Relaxed crystal structures

Mg3Au2Al5 (I4/mmm), relaxed in r2SCAN:
{"group": "I4/mmm", "cell": {"a": 4.215, "c": 21.411}, "sites": [["Mg", "2a", 0, 0, 0], ["Mg", "4d", 0, 0.5, 0.25], ["Au", "4e", 0, 0, 0.3305], ["Al", "2b", 0, 0, 0.5], ["Al", "8g", 0, 0.5, 0.0976]]}

Mg3Au2Al5 (C2/m), relaxed in r2SCAN:
{"group": "C2/m", "cell": {"a": 9.377, "b": 4.074, "c": 9.627, "beta": 89.88}, "sites": [["Mg", "2a", 0, 0, 0], ["Al", "2c", 0, 0, 0.5], ["Al", "4i", 0.2927, 0, 0.1011], ["Mg", "4i", 0.5882, 0, 0.2582], ["Au", "4i", 0.8797, 0, 0.2574], ["Al", "4i", 0.3008, 0, 0.4165]]}

MgAuAl3 (Cmcm), relaxed in r2SCAN:
{"group": "Cmcm", "cell": {"a": 4.055, "b": 9.202, "c": 9.531}, "sites": [["Mg", "4c", 0, 0.4072, 0.25], ["Au", "4c", 0, 0.1141, 0.25], ["Al", "4a", 0, 0, 0], ["Al", "8f", 0, 0.3008, 0.5884]]}

MgAuAl2 (Cmcm), relaxed in r2SCAN:
{"group": "Cmcm", "cell": {"a": 4.114, "b": 9.384, "c": 7.429}, "sites": [["Mg", "4c", 0, 0.0701, 0.25], ["Au", "4c", 0, 0.7835, 0.25], ["Al", "8f", 0, 0.3601, 0.0511]]}

Mg3Au2Al5 (C2/m), relaxed in r2SCAN:
{"group": "C2/m", "cell": {"a": 9.422, "b": 4.125, "c": 74.561, "beta": 91.34}, "sites": [["Al", "4i", 0.1579, 0, 0.0057], ["Mg", "4i", 0.4551, 0, 0.0191], ["Al", "4i", 0.7595, 0, 0.0317], ["Mg", "4i", 0.0616, 0, 0.0447], ["Al", "4i", 0.3621, 0, 0.0571], ["Mg", "4i", 0.6637, 0, 0.0703], ["Al", "4i", 0.9654, 0, 0.0832], ["Mg", "4i", 0.2733, 0, 0.0958], ["Al", "4i", 0.5674, 0, 0.1079], ["Mg", "4i", 0.8594, 0, 0.1266], ["Mg", "4i", 0.0095, 0, 0.1776], ["Mg", "4i", 0.8772, 0, 0.2273], ["Mg", "4i", 0.0275, 0, 0.2768], ["Mg", "4i", 0.896, 0, 0.3264], ["Mg", "4i", 0.0465, 0, 0.376], ["Mg", "4i", 0.9151, 0, 0.4256], ["Mg", "4i", 0.0657, 0, 0.4752], ["Au", "4i", 0.1479, 0, 0.1284], ["Au", "4i", 0.723, 0, 0.1775], ["Au", "4i", 0.1636, 0, 0.2271], ["Au", "4i", 0.7411, 0, 0.2767], ["Au", "4i", 0.1823, 0, 0.3263], ["Au", "4i", 0.7602, 0, 0.376], ["Au", "4i", 0.2015, 0, 0.4256], ["Au", "4i", 0.7793, 0, 0.4752], ["Al", "4i", 0.5726, 0, 0.1476], ["Al", "4i", 0.3032, 0, 0.1973], ["Al", "4i", 0.5905, 0, 0.2469], ["Al", "4i", 0.3214, 0, 0.2965], ["Al", "4i", 0.6096, 0, 0.3461], ["Al", "4i", 0.3405, 0, 0.3957], ["Al", "4i", 0.6289, 0, 0.4453], ["Al", "4i", 0.3596, 0, 0.4949], ["Al", "4i", 0.2977, 0, 0.1579], ["Al", "4i", 0.5835, 0, 0.2075], ["Al", "4i", 0.3138, 0, 0.257], ["Al", "4i", 0.602, 0, 0.3066], ["Al", "4i", 0.3328, 0, 0.3562], ["Al", "4i", 0.6212, 0, 0.4059], ["Al", "4i", 0.352, 0, 0.4555]]}

Mg3Au2Al5 (Cm), relaxed in r2SCAN:
{"group": "Cm", "cell": {"a": 9.295, "b": 5.357, "c": 21.369, "beta": 88.51}, "sites": [["Au", "2a", 0.5, 0, 0], ["Al", "4b", 0.2501, 0.2502, 0], ["Al", "2a", 0.849, 0, 0.2036], ["Al", "4b", 0.5966, 0.2506, 0.2025], ["Al", "2a", 0.1782, 0, 0.4031], ["Al", "4b", 0.9191, 0.2586, 0.4028], ["Al", "2a", 0.8226, 0, 0.5964], ["Al", "4b", 0.5817, 0.2415, 0.5965], ["Al", "2a", 0.1514, 0, 0.7962], ["Al", "4b", 0.9032, 0.2495, 0.7976], ["Au", "2a", 0.6981, 0, 0.1045], ["Au", "2a", 0.0118, 0, 0.3065], ["Au", "2a", -0.0001, 0, 0.5], ["Au", "2a", -0.0109, 0, 0.6946], ["Au", "2a", 0.3017, 0, 0.8955], ["Mg", "2a", 0.008, 0, 0.0748], ["Mg", "2a", -0.0085, 0, 0.9251], ["Mg", "2a", 0.3468, 0, 0.126], ["Mg", "2a", 0.3435, 0, 0.2745], ["Mg", "2a", 0.6749, 0, 0.3272], ["Al", "2a", 0.6695, 0, 0.4679], ["Mg", "2a", 0.3326, 0, 0.5258], ["Mg", "2a", 0.3255, 0, 0.6723], ["Mg", "2a", 0.6571, 0, 0.7259], ["Mg", "2a", 0.6534, 0, 0.8744]]}

Mg3Au2Al5 (C2/m), relaxed in r2SCAN:
{"group": "C2/m", "cell": {"a": 32.045, "b": 4.127, "c": 12.171, "beta": 114.2}, "sites": [["Mg", "4i", 0.0623, 0, 0.1174], ["Mg", "4i", 0.2631, 0, 0.7303], ["Mg", "4i", 0.4641, 0, 0.3237], ["Mg", "4i", 0.6634, 0, 0.9233], ["Mg", "4i", 0.8681, 0, 0.5301], ["Au", "4i", 0.008, 0, 0.2374], ["Au", "4i", 0.2049, 0, 0.8388], ["Au", "4i", 0.4076, 0, 0.441], ["Au", "4i", 0.6083, 0, 0.0465], ["Al", "4i", 0.8046, 0, 0.6352], ["Mg", "4i", 0.0832, 0, 0.8872], ["Al", "4i", 0.286, 0, 0.4832], ["Al", "4i", 0.482, 0, 0.0855], ["Al", "4i", 0.6806, 0, 0.6886], ["Al", "4i", 0.8825, 0, 0.2957], ["Al", "4i", 0.1633, 0, 0.1245], ["Al", "4i", 0.363, 0, 0.7228], ["Al", "4i", 0.5604, 0, 0.3247], ["Al", "4i", 0.7605, 0, 0.9247], ["Al", "4i", 0.9632, 0, 0.5278]]}

Mg5Au4Al11 (C2/m), relaxed in r2SCAN:
{"group": "C2/m", "cell": {"a": 31.993, "b": 4.112, "c": 12.041, "beta": 113.99}, "sites": [["Mg", "4i", 0.0623, 0, 0.1176], ["Mg", "4i", 0.2636, 0, 0.7291], ["Mg", "4i", 0.4641, 0, 0.3224], ["Mg", "4i", 0.6629, 0, 0.92], ["Mg", "4i", 0.8666, 0, 0.523], ["Au", "4i", 0.0064, 0, 0.2362], ["Au", "4i", 0.2055, 0, 0.838], ["Au", "4i", 0.4072, 0, 0.4369], ["Au", "4i", 0.6065, 0, 0.0366], ["Al", "4i", 0.8061, 0, 0.638], ["Al", "4i", 0.0821, 0, 0.8852], ["Al", "4i", 0.2847, 0, 0.4842], ["Al", "4i", 0.4824, 0, 0.0858], ["Al", "4i", 0.6809, 0, 0.6886], ["Al", "4i", 0.8832, 0, 0.2868], ["Al", "4i", 0.1616, 0, 0.1194], ["Al", "4i", 0.3647, 0, 0.7286], ["Al", "4i", 0.5608, 0, 0.3263], ["Al", "4i", 0.7612, 0, 0.925], ["Al", "4i", 0.9625, 0, 0.5258]]}

Mg3Au2Al5 (P-1), relaxed in r2SCAN:
{"group": "P-1", "cell": {"a": 11.379, "b": 9.486, "c": 7.482, "alpha": 90.26, "beta": 89.81, "gamma": 114.66}, "sites": [["Mg", "2i", 0.007, 0.0699, 0.2623], ["Mg", "2i", 0.3989, 0.268, 0.2519], ["Mg", "2i", 0.7965, 0.4745, 0.2517], ["Mg", "2i", 0.2018, 0.6688, 0.2543], ["Mg", "2i", 0.5964, 0.8644, 0.25], ["Au", "2i", 0.0033, 0.7802, 0.2604], ["Au", "2i", 0.4027, 0.9807, 0.252], ["Al", "2i", 0.8006, 0.1845, 0.2473], ["Au", "2i", 0.2002, 0.3833, 0.2541], ["Au", "2i", 0.595, 0.5794, 0.2541], ["Al", "2i", 0.0052, 0.3629, 0.0461], ["Al", "2i", 0.4002, 0.5572, 0.0503], ["Mg", "2i", 0.802, 0.7667, 0.055], ["Al", "2i", 0.1992, 0.9505, 0.0606], ["Al", "2i", 0.5961, 0.1617, 0.0493], ["Al", "2i", 0.0031, 0.3645, 0.4464], ["Al", "2i", 0.3979, 0.5589, 0.4502], ["Al", "2i", 0.7978, 0.7595, 0.4468], ["Al", "2i", 0.2044, 0.9634, 0.4515], ["Al", "2i", 0.5981, 0.1611, 0.4475]]}

Mg3Au2Al5 (C2), relaxed in r2SCAN:
{"group": "C2", "cell": {"a": 9.478, "b": 20.744, "c": 7.46, "beta": 90.38}, "sites": [["Mg", "4c", 0.0722, -0.0012, 0.2593], ["Mg", "4c", 0.0718, 0.2009, 0.2447], ["Mg", "4c", 0.0702, 0.4018, 0.2568], ["Mg", "4c", 0.0672, 0.5961, 0.2605], ["Mg", "4c", 0.066, 0.8041, 0.2459], ["Au", "4c", 0.7892, 0.0004, 0.2557], ["Al", "4c", 0.778, 0.2009, 0.2464], ["Au", "4c", 0.7817, 0.3974, 0.258], ["Au", "4c", 0.7797, 0.6026, 0.2578], ["Au", "4c", 0.7814, 0.8005, 0.2471], ["Mg", "4c", 0.3526, 0, 0.0562], ["Al", "4c", 0.3657, 0.1988, 0.0583], ["Al", "4c", 0.3607, 0.4006, 0.0507], ["Al", "4c", 0.3605, 0.5994, 0.0488], ["Al", "4c", 0.3613, 0.8034, 0.0507], ["Al", "4c", 0.3594, -0.0003, 0.4484], ["Al", "4c", 0.3635, 0.2027, 0.4476], ["Al", "4c", 0.3613, 0.3992, 0.4456], ["Al", "4c", 0.3619, 0.6007, 0.4476], ["Al", "4c", 0.3599, 0.7992, 0.4534]]}

Mg3Au2Al5 (P21/m), relaxed in r2SCAN:
{"group": "P2_1/m", "cell": {"a": 9.487, "b": 7.419, "c": 11.435, "beta": 114.07}, "sites": [["Mg", "2e", 0.0256, 0.25, 0.1989], ["Mg", "2e", 0.1184, 0.25, 0.8025], ["Mg", "2e", 0.2297, 0.25, 0.5935], ["Mg", "2e", 0.4343, 0.25, 0.0082], ["Mg", "2e", 0.6288, 0.25, 0.4003], ["Mg", "2e", 0.8195, 0.25, 0.7931], ["Au", "2e", 0.3167, 0.25, 0.203], ["Au", "2e", 0.5151, 0.25, 0.5983], ["Au", "2e", 0.7121, 0.25, 0.996], ["Au", "2e", 0.9169, 0.25, 0.4], ["Al", "4f", 0.0673, 0.5496, 0.4053], ["Al", "4f", 0.1428, 0.0453, 0.0103], ["Al", "4f", 0.2669, 0.5612, 0.8004], ["Al", "4f", 0.3415, 0.0509, 0.4008], ["Al", "4f", 0.4632, 0.5537, 0.2029]]}

Mg3Au2Al5 (C2/c), relaxed in r2SCAN:
{"group": "C2/c", "cell": {"a": 15.9, "b": 8.198, "c": 12.551, "beta": 114.84}, "sites": [["Mg", "8f", 0.0467, 0.1157, 0.4554], ["Mg", "8f", 0.2244, 0.4149, 0.1422], ["Mg", "8f", 0.2356, 0.2228, 0.6159], ["Au", "8f", 0.108, 0.4207, 0.4404], ["Au", "8f", 0.1541, 0.0941, 0.1532], ["Al", "8f", 0.0493, 0.4089, 0.6025], ["Al", "8f", 0.0738, 0.1272, 0.7228], ["Al", "8f", 0.0743, 0.3214, 0.2264], ["Al", "8f", 0.1001, 0.2249, 0.9431], ["Al", "8f", 0.178, 0.4029, 0.8249]]}

Mg3Au2Al5 (C2/c), relaxed in PBEsol:
{"group": "C2/c", "cell": {"a": 15.871, "b": 8.184, "c": 12.516, "beta": 114.83}, "sites": [["Mg", "8f", 0.0484, 0.1129, 0.4532], ["Mg", "8f", 0.2259, 0.4162, 0.1407], ["Mg", "8f", 0.2358, 0.2224, 0.6157], ["Au", "8f", 0.1073, 0.4209, 0.4387], ["Au", "8f", 0.1541, 0.0942, 0.1535], ["Al", "8f", 0.0495, 0.4075, 0.6019], ["Al", "8f", 0.0737, 0.1262, 0.7234], ["Al", "8f", 0.0739, 0.3213, 0.2247], ["Al", "8f", 0.1012, 0.2257, 0.9445], ["Al", "8f", 0.1784, 0.4022, 0.8251]]}
